Relaxed structures from a DFT study of the aqueous cleavage of the Si-O bond of Si-OH at a corner of the cage Si4O6, whose other corners bear H (a cluster model of SiO2) by H3PO4; 3 further explicit waters

They can include metastable forms and fragments. Learned potentials proposed many of the starting structures.

The reactants' complex (13 H, 14 O, 1 P and 4 Si atoms, singlet), relaxed in B3LYP-D4 in a continuum of water:
32
pbc="F F F"
O -0.26 -4.091 -0.63
Si -0.671 -2.937 0.488
O -2.052 -2.238 -0.108
Si -2.019 -1.619 -1.645
O -1.501 -2.872 -2.598
Si -0.071 -3.62 -2.21
O 1.042 -2.393 -2.153
Si 0.754 -1.097 -1.173
O 1.909 -0.014 -1.241
O 0.493 -1.763 0.329
O -0.749 -0.546 -1.638
O 0.547 3.722 1.731
P 0.336 2.716 0.547
O 1.627 2.206 -0.009
O -0.537 3.533 -0.451
O -0.599 1.547 1.038
O 0.676 -0.067 2.668
O 1.74 2.386 3.626
O -1.083 2.145 -2.549
H -0.805 -3.445 1.844
H -3.276 -1.026 -2.074
H 0.291 -4.704 -3.109
H 1.814 0.877 -0.757
H 1.048 3.291 2.506
H 0.915 -0.755 2.017
H -0.78 3.018 -1.305
H 0.131 -0.519 3.332
H -2.006 2.233 -2.835
H 1.532 1.465 3.355
H 2.708 2.45 3.592
H -0.987 1.208 -2.275
H -0.166 0.908 1.689

The products' complex (13 H, 14 O, 1 P and 4 Si atoms, singlet), relaxed in B3LYP-D4 in a continuum of water:
32
pbc="F F F"
O 2.25 2.513 1.603
Si 2.969 2.219 0.137
O 3.863 0.842 0.376
Si 3.103 -0.506 0.968
O 2.364 -0.001 2.363
Si 1.351 1.308 2.3
O 0.229 0.902 1.134
Si 0.787 0.476 -0.364
O -2.844 -1.324 1.461
O 1.72 1.739 -0.848
O 1.844 -0.769 -0.092
O -2.64 -0.507 -2.25
P -1.377 -1.102 -1.734
O -0.357 0.137 -1.421
O -0.649 -1.875 -2.9
O -1.414 -1.947 -0.486
O -3.465 1.762 -0.999
O -2.593 1.131 1.448
O 1.639 -2.877 -2.077
H 3.732 3.341 -0.386
H 3.972 -1.66 1.134
H 0.752 1.666 3.575
H -2.46 -1.693 2.275
H -3.219 0.944 -1.501
H -2.239 -1.622 0.651
H 0.228 -2.302 -2.634
H -4.43 1.825 -1.065
H -2.945 1.418 0.556
H -1.622 1.235 1.386
H -2.76 -0.245 1.503
H 1.869 -2.235 -1.377
H 2.343 -2.793 -2.739

An intermediate (13 H, 14 O, 1 P and 4 Si atoms, singlet), relaxed in B3LYP-D4 in a continuum of water:
32
pbc="F F F"
O -0.933 -1.722 -2.213
Si 0.185 -0.613 -2.771
O 1.507 -1.508 -3.182
Si 2.14 -2.431 -1.941
O 0.904 -3.48 -1.545
Si -0.472 -2.756 -0.978
O -0.039 -1.777 0.258
Si 0.989 -0.447 0.059
O 2.103 0.081 1.186
O 0.574 0.284 -1.442
O 2.283 -1.418 -0.69
O -2.684 0.672 0.569
P -1.375 1.52 0.688
O -1.146 2.246 -0.705
O -1.571 2.525 1.78
O -0.16 0.618 0.924
O 0.262 3.252 3.297
O -3.353 -0.401 -1.672
O 1.851 1.349 3.521
H -0.337 0.197 -3.864
H 3.353 -3.135 -2.344
H -1.525 -3.706 -0.638
H 2.975 -0.325 1.065
H -2.912 0.23 -0.324
H -0.483 1.745 -1.24
H -0.505 2.96 2.635
H 0.945 2.441 3.393
H 0.737 4.001 2.897
H -2.62 -0.981 -1.967
H -4.124 -0.982 -1.578
H 1.516 0.705 4.166
H 1.914 0.859 2.655

An intermediate (13 H, 14 O, 1 P and 4 Si atoms, singlet), relaxed in B3LYP-D4 in a continuum of water:
32
pbc="F F F"
O 3.03 0.605 -2.064
Si 1.707 1.588 -2.241
O 2.093 2.968 -1.398
Si 2.557 2.829 0.193
O 3.82 1.756 0.171
Si 3.482 0.272 -0.499
O 2.116 -0.234 0.246
Si 0.604 0.684 0.276
O -1.043 1.551 0.536
O 0.495 0.88 -1.382
O 1.311 2.052 0.937
O 1.426 -2.453 1.534
P -0.051 -2.145 1.082
O -1.037 -2.73 2.017
O -0.135 -2.641 -0.395
O -0.191 -0.575 1.028
O -2.021 -1.667 -1.798
O -3.094 0.117 -0.026
O -3.48 -1.465 2.081
H 1.362 1.845 -3.633
H 2.896 4.107 0.805
H 4.602 -0.657 -0.416
H -1.115 2.452 0.18
H 2.03 -1.783 1.12
H -3.548 -0.981 2.918
H -0.923 -2.283 -0.963
H -2.692 -2.324 -2.041
H -2.484 -1.016 -1.214
H -3.307 -0.436 0.782
H -3.906 0.593 -0.261
H -2.614 -1.94 2.125
H -1.892 1.03 0.299

An intermediate (13 H, 14 O, 1 P and 4 Si atoms, singlet), relaxed in B3LYP-D4 in a continuum of water:
32
pbc="F F F"
O -1.098 1.088 3.241
Si -2.173 -0.003 2.587
O -3.121 0.9 1.561
Si -2.3 1.69 0.353
O -1.232 2.682 1.154
Si -0.153 1.911 2.155
O 0.588 0.782 1.229
Si -0.23 -0.505 0.351
O 0.95 -1.757 1.054
O -1.291 -0.976 1.633
O -1.389 0.575 -0.417
O 1.826 0.95 -2.839
P 2.162 0.184 -1.513
O 3.256 -0.796 -1.75
O 2.569 1.262 -0.426
O 0.838 -0.447 -1.016
O -1.022 -1.978 -0.627
O -0.688 1.507 -2.942
O 2.607 -3.058 -0.387
H -2.954 -0.693 3.607
H -3.188 2.435 -0.534
H 0.774 2.836 2.799
H 0.595 -2.295 1.78
H -0.972 1.157 -2.063
H 0.852 1.252 -2.913
H 1.92 1.25 0.335
H -0.963 -1.917 -1.597
H -1.953 -2.149 -0.401
H -0.904 2.453 -2.926
H 1.575 -2.326 0.466
H 2.933 -2.321 -0.965
H 2.187 -3.693 -0.987

A reactant or product on its own (5 H, 10 O, 1 P and 4 Si atoms, singlet), relaxed in B3LYP-D4 in a continuum of water:
20
pbc="F F F"
O 1.502 2.704 -1.352
P 2.442 1.807 -0.672
O 3.436 1.12 -1.669
O 3.39 2.433 0.416
O 1.709 0.621 0.096
Si 0.252 -0.062 0.153
O 0.251 -1.372 1.141
Si -1.185 -2.198 1.312
O -2.272 -1.043 1.796
Si -2.459 0.314 0.859
O -2.806 -0.263 -0.657
Si -1.764 -1.351 -1.351
O -1.631 -2.576 -0.24
O -0.283 -0.592 -1.308
O -0.921 0.937 0.725
H 4.076 0.487 -1.293
H 2.951 2.907 1.146
H -1.096 -3.344 2.203
H -3.433 1.263 1.373
H -2.159 -1.791 -2.679
